Relaxed point defects in LuZnAsO (R-3m)

Each is one defect in a periodic cell, named by the atoms that it adds and removes. Nearby atoms may have rearranged, and its site needn't be the most stable one. Unless it was free, the lattice is the bulk crystal's, which may come from another functional.

One interstitial As atom (As15Lu14O14Zn14, charge -4, atomic moments summing to 0.6 μB), relaxed in r2SCAN+rVV10:
57
Lattice="-9.6986 -3.3597 0 -7.7589 6.7194 0 -1.9397 -1.1199 -10.1194" pbc="T T T"
As -9.701 5.596 -10.106
O -9.736 -1.999 -9.724
O -5.042 -0.69 -9.703
O -8.507 2.707 -9.695
O -7.774 -0.003 -9.252
O -15.325 -0.151 -9.183
O -11.612 0.227 -9.191
O -13.815 3.273 -9.193
Lu -7.757 -2.12 -8.811
Lu -11.603 -1.998 -8.789
Lu -17.264 0.967 -8.773
Lu -9.613 1.037 -8.816
Lu -5.968 1.079 -8.809
Lu -11.891 4.395 -8.792
Lu -13.585 1.126 -8.745
As -9.746 5.613 -7.264
As -11.604 2.252 -6.871
As -13.617 -1.198 -6.769
As -15.614 2.301 -6.829
As -9.706 -1.183 -6.687
As -5.865 -1.086 -6.689
As -7.795 2.211 -6.686
Zn -13.606 3.338 -5.953
Zn -9.706 3.534 -5.997
Zn -3.771 -0.132 -5.916
Zn -11.663 0.004 -5.95
Zn -15.526 0.056 -5.913
Zn -9.844 -3.443 -5.769
Zn -7.827 -0.023 -5.757
Zn -11.575 2.262 -4.329
Zn -9.559 5.683 -4.328
Zn -3.873 2.177 -4.179
Zn -15.627 2.364 -4.174
Zn -9.697 -1.291 -4.092
Zn -5.791 -1.096 -4.136
Zn -7.737 2.234 -4.134
As -11.61 0.029 -3.401
As -13.535 3.327 -3.4
As -9.694 3.424 -3.402
As -3.781 -0.064 -3.253
As -5.781 3.432 -3.322
As -7.796 -0.014 -3.215
As -9.654 -3.375 -2.838
Lu -7.51 -2.159 -1.301
Lu -5.812 1.113 -1.344
Lu -13.439 1.161 -1.28
Lu -9.787 1.212 -1.277
Lu -2.136 1.274 -1.313
Lu -7.795 4.24 -1.306
Lu -11.641 4.359 -1.278
O -5.585 -1.035 -0.898
O -7.784 2.012 -0.899
O -4.072 2.39 -0.904
O -11.631 2.241 -0.838
O -10.875 -0.469 -0.409
O -14.36 2.93 -0.383
O -9.658 4.213 -0.354

One interstitial Lu atom (As14Lu15O14Zn14, charge +3), loosely relaxed in r2SCAN+rVV10:
57
Lattice="-9.6986 -3.3597 0 -7.7589 6.7194 0 -1.9397 -1.1199 -10.1194" pbc="T T T"
O -15.51 -0.011 -9.353
O -9.708 -3.355 -9.307
O -11.654 0.036 -9.305
O -7.753 -0.011 -9.326
O -3.866 -0.037 -9.284
O -13.571 3.387 -9.288
O -9.708 3.372 -9.301
Lu -11.623 -2.225 -8.794
Lu -7.78 -2.227 -8.809
Lu -17.458 1.103 -8.843
Lu -13.601 1.14 -8.842
Lu -9.696 1.109 -8.807
Lu -5.803 1.106 -8.846
Lu -11.63 4.463 -8.835
As -9.695 -1.11 -6.866
As -13.564 -0.956 -6.905
As -7.624 2.14 -6.906
As -15.672 2.181 -6.9
As -5.836 -1.135 -6.774
As -11.622 2.22 -6.764
As -9.688 5.617 -6.756
Zn -3.898 0.251 -6.173
Zn -13.784 3.214 -6.152
Zn -9.466 3.254 -6.149
Zn -9.69 -3.29 -5.889
Zn -11.594 -0.028 -5.881
Zn -7.796 -0.022 -5.89
Zn -5.822 3.366 -5.897
Lu -11.64 4.483 -5.102
Zn -13.626 -1.093 -4.307
Zn -9.698 -1.117 -4.293
Zn -15.525 2.177 -4.299
Zn -7.718 2.266 -4.3
Zn -6.054 -1.008 -4.037
Zn -11.618 1.988 -4.015
Zn -9.495 5.751 -4.026
As -3.897 0.022 -3.422
As -13.584 3.346 -3.432
As -9.681 3.382 -3.419
As -9.546 -3.292 -3.291
As -11.657 -0.167 -3.283
As -7.896 0.107 -3.284
As -5.822 3.356 -3.323
Lu -13.588 1.104 -1.39
Lu -5.825 1.128 -1.376
Lu -7.743 4.478 -1.373
Lu -7.758 -2.215 -1.344
Lu -9.708 1.132 -1.342
Lu -1.916 1.11 -1.344
Lu -11.641 4.492 -1.34
O -5.805 -1.133 -0.881
O -15.504 2.24 -0.879
O -3.869 2.203 -0.881
O -11.646 2.273 -0.901
O -7.763 2.259 -0.858
O -9.706 5.583 -0.89
O -9.704 -1.107 -0.832

One interstitial Lu atom (As14Lu15O14Zn14, charge +2, atomic moments summing to 0.6 μB), loosely relaxed in r2SCAN+rVV10:
57
Lattice="-9.6986 -3.3597 0 -7.7589 6.7194 0 -1.9397 -1.1199 -10.1194" pbc="T T T"
O -9.7 -3.349 -9.315
O -15.512 -0.003 -9.347
O -11.651 0.036 -9.304
O -7.76 -0.003 -9.329
O -3.872 -0.025 -9.307
O -13.576 3.387 -9.298
O -9.709 3.367 -9.307
Lu -11.627 -2.231 -8.798
Lu -7.777 -2.217 -8.801
Lu -17.465 1.11 -8.829
Lu -13.594 1.144 -8.824
Lu -9.701 1.119 -8.801
Lu -5.806 1.11 -8.839
Lu -11.633 4.481 -8.832
As -9.719 -1.102 -6.859
As -13.56 -0.972 -6.897
As -7.633 2.143 -6.895
As -15.66 2.183 -6.893
As -5.858 -1.117 -6.812
As -11.621 2.258 -6.777
As -9.66 5.627 -6.807
Zn -3.889 0.21 -6.194
Zn -13.792 3.255 -6.148
Zn -9.449 3.298 -6.128
Zn -9.693 -3.294 -5.893
Zn -11.607 0.018 -5.887
Zn -7.806 -0.029 -5.896
Zn -5.815 3.359 -5.9
Lu -11.639 4.483 -5.095
Zn -13.61 -1.135 -4.303
Zn -9.706 -1.114 -4.289
Zn -15.523 2.175 -4.294
Zn -7.708 2.264 -4.289
Zn -6.066 -1.056 -4.054
Zn -11.627 2.032 -3.998
Zn -9.485 5.705 -4.035
As -3.899 -0.014 -3.411
As -13.616 3.332 -3.379
As -9.657 3.357 -3.373
As -9.556 -3.297 -3.295
As -11.659 -0.144 -3.293
As -7.885 0.096 -3.291
As -5.798 3.344 -3.326
Lu -7.75 -2.223 -1.358
Lu -13.587 1.111 -1.388
Lu -5.82 1.123 -1.383
Lu -1.924 1.109 -1.367
Lu -11.639 4.487 -1.352
Lu -7.743 4.464 -1.382
Lu -9.711 1.132 -1.346
O -5.807 -1.126 -0.876
O -15.513 2.234 -0.87
O -7.757 2.248 -0.855
O -3.871 2.206 -0.879
O -11.646 2.27 -0.882
O -9.7 5.586 -0.888
O -9.703 -1.113 -0.839

O in place of one As atom (As13Lu14O15Zn14, charge +1), loosely relaxed in r2SCAN+rVV10:
56
Lattice="-9.6986 -3.3597 0 -7.7589 6.7194 0 -1.9397 -1.1199 -10.1194" pbc="T T T"
O -9.718 -3.385 -9.264
O -15.521 0.001 -9.301
O -11.639 -0.021 -9.283
O -7.769 0.014 -9.276
O -3.833 -0.024 -9.266
O -13.58 3.368 -9.289
O -9.708 3.425 -9.258
Lu -11.628 -2.271 -8.762
Lu -17.461 1.119 -8.774
Lu -13.578 1.116 -8.761
Lu -5.828 1.136 -8.753
Lu -11.649 4.484 -8.785
Lu -7.733 -2.237 -8.748
Lu -9.719 1.104 -8.746
O -9.672 5.63 -6.96
As -13.48 -1.184 -6.787
As -9.694 -1.208 -6.786
As -5.736 -1.063 -6.793
As -15.599 2.183 -6.786
As -7.844 2.31 -6.794
As -11.624 2.359 -6.793
Zn -3.555 -0.17 -6.053
Zn -9.709 3.75 -6.051
Zn -9.968 -3.538 -6.045
Zn -7.759 0.026 -5.904
Zn -11.574 0.081 -5.93
Zn -5.782 3.265 -5.934
Zn -13.665 3.39 -5.936
Zn -13.563 -1.097 -4.223
Zn -9.699 -1.101 -4.217
Zn -5.842 -1.126 -4.218
Zn -15.511 2.201 -4.218
Zn -11.67 2.247 -4.223
Zn -7.742 2.236 -4.225
Zn -9.704 5.603 -3.849
As -9.677 -3.345 -3.389
As -3.906 0.016 -3.397
As -9.698 3.34 -3.4
As -11.634 0.013 -3.308
As -7.755 0.009 -3.301
As -5.815 3.349 -3.295
As -13.595 3.366 -3.314
Lu -7.745 -2.233 -1.352
Lu -13.574 1.122 -1.37
Lu -1.933 1.13 -1.352
Lu -11.653 4.476 -1.359
Lu -9.698 1.111 -1.346
Lu -5.825 1.131 -1.342
Lu -7.749 4.483 -1.343
O -9.687 -1.137 -0.824
O -5.82 -1.118 -0.81
O -15.528 2.242 -0.831
O -11.618 2.248 -0.825
O -3.862 2.211 -0.812
O -7.775 2.262 -0.807
O -9.708 5.597 -0.844

O in place of one Lu atom (As14Lu13O15Zn14, charge -1), loosely relaxed in r2SCAN+rVV10:
56
Lattice="-9.6986 -3.3597 0 -7.7589 6.7194 0 -1.9397 -1.1199 -10.1194" pbc="T T T"
O -13.97 3.136 -9.351
O -9.271 3.135 -9.373
O -9.682 -3.311 -9.307
O -15.516 0.01 -9.334
O -11.644 -0.021 -9.318
O -7.776 0.012 -9.321
O -3.889 0.427 -9.333
Lu -11.652 -2.211 -8.824
Lu -7.769 -2.237 -8.815
Lu -17.411 1.122 -8.84
Lu -13.601 1.101 -8.833
Lu -9.667 1.105 -8.837
Lu -5.826 1.159 -8.831
O -11.536 4.378 -7.274
As -11.577 2.454 -7.028
As -9.854 5.426 -6.991
As -5.712 -1.152 -6.928
As -9.801 -1.063 -6.796
As -13.559 -0.985 -6.763
As -7.643 2.106 -6.766
As -15.655 2.247 -6.762
Zn -7.747 -0.153 -5.9
Zn -3.877 0.116 -5.929
Zn -9.518 3.237 -5.876
Zn -13.657 3.305 -5.942
Zn -9.771 -3.3 -5.847
Zn -11.668 0.09 -5.811
Zn -5.838 3.376 -5.817
Zn -11.619 2.271 -4.373
Zn -9.743 5.552 -4.372
Zn -5.796 -1.121 -4.344
Zn -13.61 -1.113 -4.159
Zn -9.733 -1.104 -4.169
Zn -7.734 2.2 -4.178
Zn -15.542 2.288 -4.159
As -7.739 -0.042 -3.355
As -3.877 -0.014 -3.359
As -13.54 3.379 -3.375
As -9.777 -3.357 -3.348
As -11.661 0.052 -3.323
As -9.698 3.354 -3.345
As -5.851 3.405 -3.266
Lu -7.718 -2.188 -1.376
Lu -13.582 1.137 -1.402
Lu -9.704 1.089 -1.385
Lu -5.841 1.139 -1.39
Lu -1.953 1.043 -1.264
Lu -11.59 4.51 -1.282
Lu -7.806 4.521 -1.287
O -9.643 -1.148 -0.896
O -5.831 -1.044 -0.888
O -11.602 2.184 -0.892
O -7.82 2.172 -0.897
O -3.944 2.238 -0.895
O -15.458 2.355 -0.898
O -9.7 5.58 -0.901

O in place of one Lu atom (As14Lu13O15Zn14, charge -3), loosely relaxed in r2SCAN+rVV10:
56
Lattice="-9.6986 -3.3597 0 -7.7589 6.7194 0 -1.9397 -1.1199 -10.1194" pbc="T T T"
O -14.164 3.008 -9.397
O -9.095 3.057 -9.388
O -9.692 -3.294 -9.259
O -11.631 -0.065 -9.28
O -15.523 -0.025 -9.283
O -7.755 -0.004 -9.294
O -3.903 0.448 -9.296
Lu -11.65 -2.23 -8.763
Lu -7.794 -2.246 -8.779
Lu -13.616 1.036 -8.818
Lu -17.373 1.14 -8.774
Lu -9.634 1.064 -8.824
Lu -5.849 1.14 -8.781
O -11.654 4.099 -8.393
As -11.611 2.662 -7.475
As -5.764 -1.201 -6.843
As -9.696 5.553 -6.815
As -13.565 -1.006 -6.708
As -9.786 -1.005 -6.73
As -7.716 2.188 -6.716
As -15.566 2.311 -6.688
Zn -3.863 -0.012 -6.015
Zn -13.462 3.238 -5.962
Zn -9.758 3.257 -5.976
Zn -7.682 -0.099 -5.902
Zn -11.675 0.203 -5.857
Zn -9.806 -3.327 -5.838
Zn -5.86 3.415 -5.83
Zn -11.617 2.304 -4.352
Zn -5.84 -1.116 -4.285
Zn -9.725 -1.109 -4.166
Zn -7.769 2.23 -4.184
Zn -3.918 2.236 -4.152
Zn -15.52 2.31 -4.151
Zn -9.659 5.605 -4.236
As -3.883 -0.013 -3.353
As -7.764 -0.001 -3.289
As -11.665 0.053 -3.331
As -13.519 3.383 -3.309
As -9.707 3.367 -3.324
As -9.7 -3.318 -3.223
As -5.858 3.419 -3.24
Lu -13.586 1.136 -1.355
Lu -5.841 1.15 -1.371
Lu -7.717 -2.18 -1.333
Lu -9.706 1.062 -1.348
Lu -11.607 4.494 -1.259
Lu -1.959 1.04 -1.22
Lu -7.806 4.523 -1.232
O -9.719 5.589 -0.96
O -5.825 -1.008 -0.866
O -11.594 2.119 -0.871
O -7.841 2.167 -0.874
O -3.946 2.234 -0.865
O -9.653 -1.159 -0.842
O -15.413 2.38 -0.845

O in place of one Lu atom (As14Lu13O15Zn14, charge -5), loosely relaxed in r2SCAN+rVV10:
56
Lattice="-9.6986 -3.3597 0 -7.7589 6.7194 0 -1.9397 -1.1199 -10.1194" pbc="T T T"
O -3.94 0.728 -9.304
O -14.19 3.043 -9.319
O -9.039 3.005 -9.343
O -9.759 -3.277 -9.231
O -7.781 -0.055 -9.236
O -15.549 -0.041 -9.206
O -11.709 0.045 -9.217
Lu -7.88 -2.254 -8.776
Lu -11.656 -2.151 -8.772
Lu -9.709 1.082 -8.787
Lu -17.405 1.177 -8.785
Lu -13.643 1.07 -8.744
Lu -5.928 1.167 -8.742
As -5.803 -1.115 -6.877
As -11.681 2.261 -6.936
As -9.762 5.609 -6.943
As -9.73 -1.089 -6.791
As -15.556 2.211 -6.72
As -7.759 2.228 -6.723
As -13.626 -1.105 -6.582
Zn -13.577 3.391 -6.004
Zn -9.757 3.379 -6.046
Zn -9.789 -3.367 -5.935
Zn -7.713 -0.042 -5.884
Zn -3.882 -0.039 -5.934
Zn -11.66 0.082 -5.897
Zn -5.879 3.372 -5.736
Zn -11.691 2.235 -4.358
Zn -9.729 5.611 -4.349
Zn -9.741 -1.12 -4.238
Zn -5.779 -1.093 -4.222
Zn -15.56 2.23 -4.17
Zn -7.816 2.183 -4.192
Zn -3.927 2.22 -4.011
As -9.762 3.379 -3.492
As -9.759 -3.357 -3.387
As -13.601 3.361 -3.383
As -11.637 0.045 -3.284
As -7.778 -0.047 -3.326
As -5.936 3.372 -3.173
As -3.81 -0.063 -3.14
Lu -7.967 -2.261 -1.291
Lu -13.659 1.039 -1.318
Lu -5.853 1.039 -1.318
Lu -9.72 1.41 -1.295
Lu -11.445 -2.029 -1.214
Lu -11.766 4.222 -1.246
Lu -7.916 4.604 -1.105
O -9.621 -0.82 -0.858
O -5.997 -1.105 -0.845
O -11.812 2.047 -0.841
O -7.711 1.989 -0.817
O -4.038 2.233 -0.815
O -15.23 2.395 -0.811
O -9.792 3.821 -0.57
O -0.4 -0.113 -0.472

O in place of one Lu atom (As14Lu13O15Zn14, charge -2, atomic moments summing to 0.7 μB), relaxed in r2SCAN+rVV10:
56
Lattice="-9.6986 -3.3597 0 -7.7589 6.7194 0 -1.9397 -1.1199 -10.1194" pbc="T T T"
O -13.998 3.118 -9.352
O -9.163 3.076 -9.388
O -9.681 -3.297 -9.282
O -15.511 0.002 -9.306
O -11.646 -0.038 -9.296
O -7.76 0.002 -9.303
O -3.899 0.424 -9.305
Lu -11.652 -2.223 -8.794
Lu -7.77 -2.237 -8.791
Lu -17.389 1.133 -8.813
Lu -13.6 1.094 -8.824
Lu -9.65 1.071 -8.832
Lu -5.836 1.152 -8.804
O -11.362 4.229 -7.876
As -11.56 2.569 -7.193
As -9.89 5.435 -7.006
As -9.799 -1.06 -6.764
As -5.793 -1.145 -6.837
As -13.573 -0.997 -6.74
As -7.694 2.162 -6.74
As -15.614 2.284 -6.732
Zn -3.884 0.043 -5.975
Zn -13.564 3.314 -5.962
Zn -9.859 -3.363 -5.895
Zn -7.734 -0.113 -5.89
Zn -9.588 3.277 -5.857
Zn -11.665 0.094 -5.832
Zn -5.851 3.403 -5.832
Zn -11.631 2.303 -4.391
Zn -5.84 -1.113 -4.277
Zn -9.732 5.572 -4.335
Zn -13.616 -1.116 -4.158
Zn -9.728 -1.119 -4.177
Zn -7.745 2.21 -4.174
Zn -15.538 2.306 -4.17
As -3.881 -0.009 -3.355
As -9.759 -3.347 -3.31
As -7.774 -0.014 -3.3
As -11.662 0.068 -3.346
As -13.535 3.374 -3.34
As -9.711 3.36 -3.327
As -5.854 3.415 -3.256
Lu -13.583 1.139 -1.374
Lu -9.713 1.075 -1.36
Lu -5.842 1.147 -1.374
Lu -7.717 -2.182 -1.347
Lu -11.597 4.506 -1.269
Lu -7.799 4.517 -1.258
Lu -1.955 1.031 -1.23
O -9.659 -1.161 -0.87
O -5.822 -1.032 -0.876
O -11.603 2.167 -0.882
O -7.834 2.16 -0.887
O -3.939 2.238 -0.881
O -15.44 2.367 -0.88
O -9.703 5.575 -0.903

O in place of one Lu atom (As14Lu13O15Zn14, charge -4, atomic moments summing to 0.7 μB), loosely relaxed in r2SCAN+rVV10:
56
Lattice="-9.6986 -3.3597 0 -7.7589 6.7194 0 -1.9397 -1.1199 -10.1194" pbc="T T T"
O -14.185 3.007 -9.399
O -9.044 3.027 -9.401
O -11.633 -0.093 -9.259
O -15.513 -0.024 -9.262
O -7.782 -0.015 -9.269
O -3.912 0.517 -9.302
O -9.675 -3.313 -9.237
Lu -7.799 -2.246 -8.757
Lu -13.597 1.046 -8.789
Lu -17.357 1.135 -8.761
Lu -9.657 1.062 -8.799
Lu -5.868 1.145 -8.753
Lu -11.645 -2.25 -8.739
O -11.601 4.277 -8.673
As -11.607 2.88 -7.694
As -5.788 -1.191 -6.836
As -9.648 5.554 -6.786
As -13.545 -1.003 -6.676
As -9.811 -1.006 -6.705
As -7.75 2.213 -6.697
As -15.511 2.308 -6.663
Zn -3.849 -0.016 -6.053
Zn -13.33 3.168 -6.013
Zn -9.88 3.199 -6.007
Zn -7.704 -0.081 -5.904
Zn -11.676 0.414 -5.95
Zn -9.761 -3.32 -5.822
Zn -5.862 3.403 -5.817
Zn -5.844 -1.145 -4.299
Zn -11.627 2.159 -4.269
Zn -13.603 -1.118 -4.156
Zn -9.754 -1.106 -4.167
Zn -7.782 2.229 -4.172
Zn -9.674 5.593 -4.216
Zn -15.504 2.3 -4.133
As -3.913 -0.017 -3.363
As -7.769 -0.02 -3.292
As -9.734 3.343 -3.333
As -13.499 3.368 -3.304
As -9.693 -3.33 -3.225
As -11.67 -0.058 -3.189
As -5.865 3.408 -3.219
Lu -5.862 1.146 -1.353
Lu -7.701 -2.197 -1.322
Lu -9.724 1.035 -1.332
Lu -13.569 1.121 -1.337
Lu -11.612 4.491 -1.268
Lu -1.966 1.064 -1.219
Lu -7.818 4.514 -1.229
O -9.729 5.589 -1.078
O -5.839 -1.004 -0.852
O -7.863 2.155 -0.858
O -9.617 -1.195 -0.812
O -11.582 2.126 -0.84
O -3.998 2.221 -0.828
O -15.4 2.376 -0.833

O in place of one Lu atom (As14Lu13O15Zn14, charge -6, atomic moments summing to 0.4 μB), loosely relaxed in r2SCAN+rVV10:
56
Lattice="-9.6986 -3.3597 0 -7.7589 6.7194 0 -1.9397 -1.1199 -10.1194" pbc="T T T"
O -9.018 3 -9.366
O -3.947 0.773 -9.301
O -14.246 2.995 -9.307
O -9.74 -3.269 -9.22
O -15.559 -0.017 -9.204
O -11.705 0.021 -9.216
O -7.821 -0.018 -9.237
Lu -11.647 -2.172 -8.802
Lu -7.866 -2.229 -8.788
Lu -13.646 1.042 -8.756
Lu -9.729 1.087 -8.828
Lu -17.416 1.204 -8.808
Lu -5.949 1.172 -8.758
As -5.803 -1.159 -7.023
As -11.696 2.235 -6.915
As -9.79 5.616 -6.929
As -9.744 -1.091 -6.79
As -15.573 2.219 -6.694
As -7.764 2.234 -6.719
As -13.649 -1.098 -6.6
Zn -9.772 3.375 -6.052
Zn -13.582 3.406 -6.002
Zn -9.807 -3.368 -5.928
Zn -7.682 -0.07 -5.948
Zn -3.962 -0.04 -5.926
Zn -11.678 0.059 -5.87
Zn -5.885 3.385 -5.721
Zn -9.748 5.61 -4.36
Zn -5.732 -1.06 -4.301
Zn -11.695 2.213 -4.324
Zn -9.733 -1.125 -4.23
Zn -7.818 2.183 -4.19
Zn -15.535 2.246 -4.14
Zn -3.94 2.176 -4.02
As -9.76 3.376 -3.477
As -9.766 -3.366 -3.369
As -7.747 -0.065 -3.38
As -13.574 3.409 -3.386
As -11.644 0.01 -3.268
As -5.93 3.373 -3.166
As -3.803 -0.091 -3.11
Lu -7.967 -2.253 -1.285
Lu -5.822 1.028 -1.31
Lu -13.634 1.065 -1.32
Lu -9.724 1.39 -1.294
Lu -11.496 -2.108 -1.167
Lu -11.695 4.32 -1.184
Lu -7.942 4.641 -1.094
O -9.612 -0.823 -0.874
O -7.71 1.958 -0.85
O -6.018 -1.101 -0.846
O -11.789 2.057 -0.845
O -4.055 2.287 -0.817
O -15.207 2.407 -0.827
O -9.747 3.76 -0.477
O -0.296 -0.073 -0.393

O in place of one Zn atom (As14Lu14O15Zn13, charge -2), relaxed in r2SCAN+rVV10:
56
Lattice="-9.6986 -3.3597 0 -7.7589 6.7194 0 -1.9397 -1.1199 -10.1194" pbc="T T T"
O -9.615 -3.33 -9.361
O -15.482 -0.054 -9.294
O -11.641 0.022 -9.276
O -7.764 0.002 -9.263
O -3.919 0.062 -9.297
O -9.658 3.256 -9.329
O -13.564 3.339 -9.248
Lu -11.598 -2.256 -8.793
Lu -7.741 -2.259 -8.763
Lu -17.423 1.08 -8.832
Lu -5.828 1.103 -8.765
Lu -13.568 1.107 -8.733
Lu -9.695 1.096 -8.746
Lu -11.583 4.461 -8.737
As -9.549 5.553 -7.167
As -9.681 -1.186 -6.766
As -13.541 -1.129 -6.752
As -5.834 -1.119 -6.771
As -15.546 2.232 -6.779
As -11.557 2.281 -6.742
As -7.862 2.297 -6.745
Zn -3.717 -0.101 -6.273
Zn -11.585 0.022 -5.894
Zn -7.775 0.045 -5.91
Zn -13.572 3.337 -5.92
Zn -5.837 3.325 -5.926
Zn -9.857 -3.464 -5.795
Zn -9.787 3.718 -5.664
O -3.057 -0.889 -4.659
Zn -3.88 2.182 -4.173
Zn -7.832 2.309 -4.162
Zn -9.695 -1.21 -4.133
Zn -5.799 -1.012 -4.129
Zn -15.55 2.295 -4.144
Zn -11.562 2.266 -4.127
As -9.833 -3.454 -3.314
As -11.636 0.008 -3.298
As -7.798 0.035 -3.31
As -3.761 -0.029 -3.256
As -13.545 3.408 -3.325
As -5.8 3.366 -3.317
As -9.698 3.45 -3.193
Lu -7.759 -2.25 -1.412
Lu -13.555 1.105 -1.367
Lu -9.703 1.145 -1.364
Lu -7.762 4.458 -1.374
Lu -5.85 1.108 -1.334
Lu -1.918 1.11 -1.345
Lu -11.608 4.498 -1.309
O -15.484 2.223 -0.867
O -3.918 2.192 -0.856
O -9.677 -1.139 -0.84
O -5.766 -1.091 -0.83
O -11.656 2.232 -0.798
O -7.74 2.171 -0.822
O -9.649 5.602 -0.747

O in place of one Zn atom (As14Lu14O15Zn13, charge -4), loosely relaxed in r2SCAN+rVV10:
56
Lattice="-9.6986 -3.3597 0 -7.7589 6.7194 0 -1.9397 -1.1199 -10.1194" pbc="T T T"
O -7.822 0.099 -9.369
O -9.654 -3.379 -9.312
O -11.575 -0.002 -9.274
O -3.779 0.112 -9.329
O -13.579 3.275 -9.321
O -9.672 3.331 -9.297
O -15.469 0.11 -9.23
Lu -11.572 -2.23 -8.78
Lu -7.735 -2.223 -8.821
Lu -9.67 1.142 -8.781
Lu -5.828 1.191 -8.761
Lu -17.461 1.125 -8.732
Lu -13.505 1.121 -8.723
Lu -11.565 4.525 -8.743
As -5.858 -1.015 -7.263
As -9.61 5.645 -6.942
As -13.53 -1.187 -6.757
As -9.617 -1.145 -6.779
As -11.505 2.213 -6.794
As -7.809 2.325 -6.797
As -15.438 2.322 -6.71
Zn -13.428 3.565 -6.158
Zn -15.484 0.016 -5.983
Zn -7.608 0.03 -6.004
Zn -3.901 -0.176 -5.918
Zn -11.582 -0.026 -5.908
Zn -9.75 -3.413 -5.784
Zn -10.387 4.029 -5.414
O -12.231 4.761 -5.126
Zn -7.79 2.317 -4.293
Zn -3.884 2.148 -4.173
Zn -9.6 -1.199 -4.147
Zn -11.609 2.197 -4.076
Zn -15.453 2.335 -4.147
Zn -5.603 -1.207 -3.746
As -7.639 0.004 -3.428
As -9.754 -3.44 -3.293
As -11.589 -0.06 -3.319
As -5.787 3.389 -3.342
As -9.64 3.391 -3.233
As -3.681 0.04 -3.118
As -13.527 3.229 -3.042
Lu -7.728 -2.287 -1.381
Lu -9.638 1.128 -1.377
Lu -5.741 1.157 -1.407
Lu -11.559 4.487 -1.352
Lu -7.743 4.479 -1.362
Lu -13.531 1.136 -1.273
Lu -1.879 1.137 -1.349
O -9.582 -1.089 -0.858
O -7.778 2.259 -0.869
O -5.813 -1.074 -0.835
O -11.542 2.144 -0.78
O -15.532 2.188 -0.783
O -3.853 2.32 -0.791
O -9.629 5.614 -0.758

As in place of one O atom (As15Lu14O13Zn14, charge -1), loosely relaxed in r2SCAN+rVV10:
56
Lattice="-9.6986 -3.3597 0 -7.7589 6.7194 0 -1.9397 -1.1199 -10.1194" pbc="T T T"
O -14.392 2.909 -9.411
O -9.794 -3.324 -9.297
O -15.48 -0.062 -9.303
O -11.584 0.032 -9.316
O -7.737 0.003 -9.304
O -9.166 3.188 -9.311
O -3.837 0.23 -9.216
Lu -7.907 -2.243 -8.805
Lu -11.616 -2.134 -8.766
Lu -13.588 1.042 -8.811
Lu -9.63 1.134 -8.804
Lu -5.847 1.134 -8.767
Lu -17.279 1.158 -8.799
Lu -11.474 4.843 -8.29
As -11.61 2.301 -6.983
As -13.567 -1.099 -6.797
As -9.7 -1.061 -6.807
As -5.857 -1.081 -6.839
As -7.703 2.27 -6.79
As -15.519 2.256 -6.738
As -9.553 5.693 -6.677
Zn -11.644 0.084 -5.96
Zn -13.546 3.368 -6.016
Zn -7.774 0.06 -5.893
Zn -9.663 3.37 -5.92
Zn -5.783 3.379 -5.881
Zn -9.594 -3.244 -5.791
Zn -3.867 0.03 -5.835
Zn -11.633 2.26 -4.334
Zn -13.54 -1.157 -4.234
Zn -9.701 -1.135 -4.199
Zn -5.831 -1.147 -4.216
Zn -15.623 2.178 -4.208
Zn -7.758 2.24 -4.233
Zn -9.708 5.583 -4.061
As -13.645 3.294 -3.453
As -11.627 0.03 -3.388
As -7.759 -0.006 -3.356
As -9.716 3.328 -3.371
As -3.91 -0.02 -3.312
As -5.777 3.306 -3.312
As -9.728 -3.352 -3.236
Lu -7.844 -2.201 -1.375
Lu -13.545 1.068 -1.392
Lu -5.797 1.096 -1.372
Lu -9.656 1.17 -1.385
Lu -12.052 4.246 -1.367
Lu -1.933 1.285 -1.323
Lu -7.453 4.375 -1.315
O -6.006 -1.056 -0.897
O -9.698 -1.033 -0.851
O -11.636 2.062 -0.904
O -7.703 2.177 -0.877
O -15.323 2.332 -0.878
O -3.885 2.245 -0.846
As -9.823 5.375 -0.66

As in place of one Lu atom (As15Lu13O14Zn14, charge -2), loosely relaxed in r2SCAN+rVV10:
56
Lattice="-9.6986 -3.3597 0 -7.7589 6.7194 0 -1.9397 -1.1199 -10.1194" pbc="T T T"
O -9.627 -3.324 -9.277
O -15.543 0.012 -9.288
O -11.634 -0.047 -9.28
O -7.822 0.019 -9.28
O -3.953 0.417 -9.325
O -13.974 3.104 -9.343
O -9.553 3.234 -9.294
As -10.776 4.836 -9.034
Lu -11.632 -2.293 -8.783
Lu -7.754 -2.244 -8.766
Lu -13.612 1.071 -8.765
Lu -9.745 1.067 -8.753
Lu -17.446 1.199 -8.783
Lu -5.897 1.165 -8.77
As -5.81 -1.108 -6.872
As -13.577 -1.123 -6.752
As -9.716 -1.123 -6.775
As -11.646 2.242 -6.841
As -7.793 2.258 -6.789
As -15.522 2.217 -6.742
As -9.681 5.6 -6.727
Zn -13.554 3.394 -6.008
Zn -9.671 -3.349 -5.879
Zn -11.649 0.046 -5.892
Zn -7.725 -0.009 -5.939
Zn -3.902 -0.016 -5.925
Zn -5.834 3.335 -5.882
Zn -9.748 3.352 -5.894
Zn -5.856 -1.123 -4.28
Zn -11.673 2.182 -4.257
Zn -13.588 -1.141 -4.196
Zn -9.721 -1.112 -4.21
Zn -15.514 2.236 -4.189
Zn -7.791 2.231 -4.219
Zn -9.736 5.577 -4.123
As -9.708 -3.356 -3.291
As -11.656 -0.035 -3.257
As -7.778 -0.003 -3.312
As -3.924 -0.013 -3.292
As -9.738 3.324 -3.294
As -13.565 3.368 -3.321
As -5.848 3.356 -3.286
Lu -7.74 -2.227 -1.353
Lu -13.578 1.108 -1.359
Lu -7.746 4.49 -1.375
Lu -9.698 1.095 -1.347
Lu -5.861 1.127 -1.349
Lu -1.924 1.128 -1.304
Lu -11.668 4.448 -1.283
O -9.638 -1.128 -0.856
O -5.845 -1.057 -0.853
O -9.726 5.553 -0.892
O -11.614 2.138 -0.845
O -7.802 2.231 -0.83
O -15.475 2.261 -0.848
O -3.993 2.256 -0.846
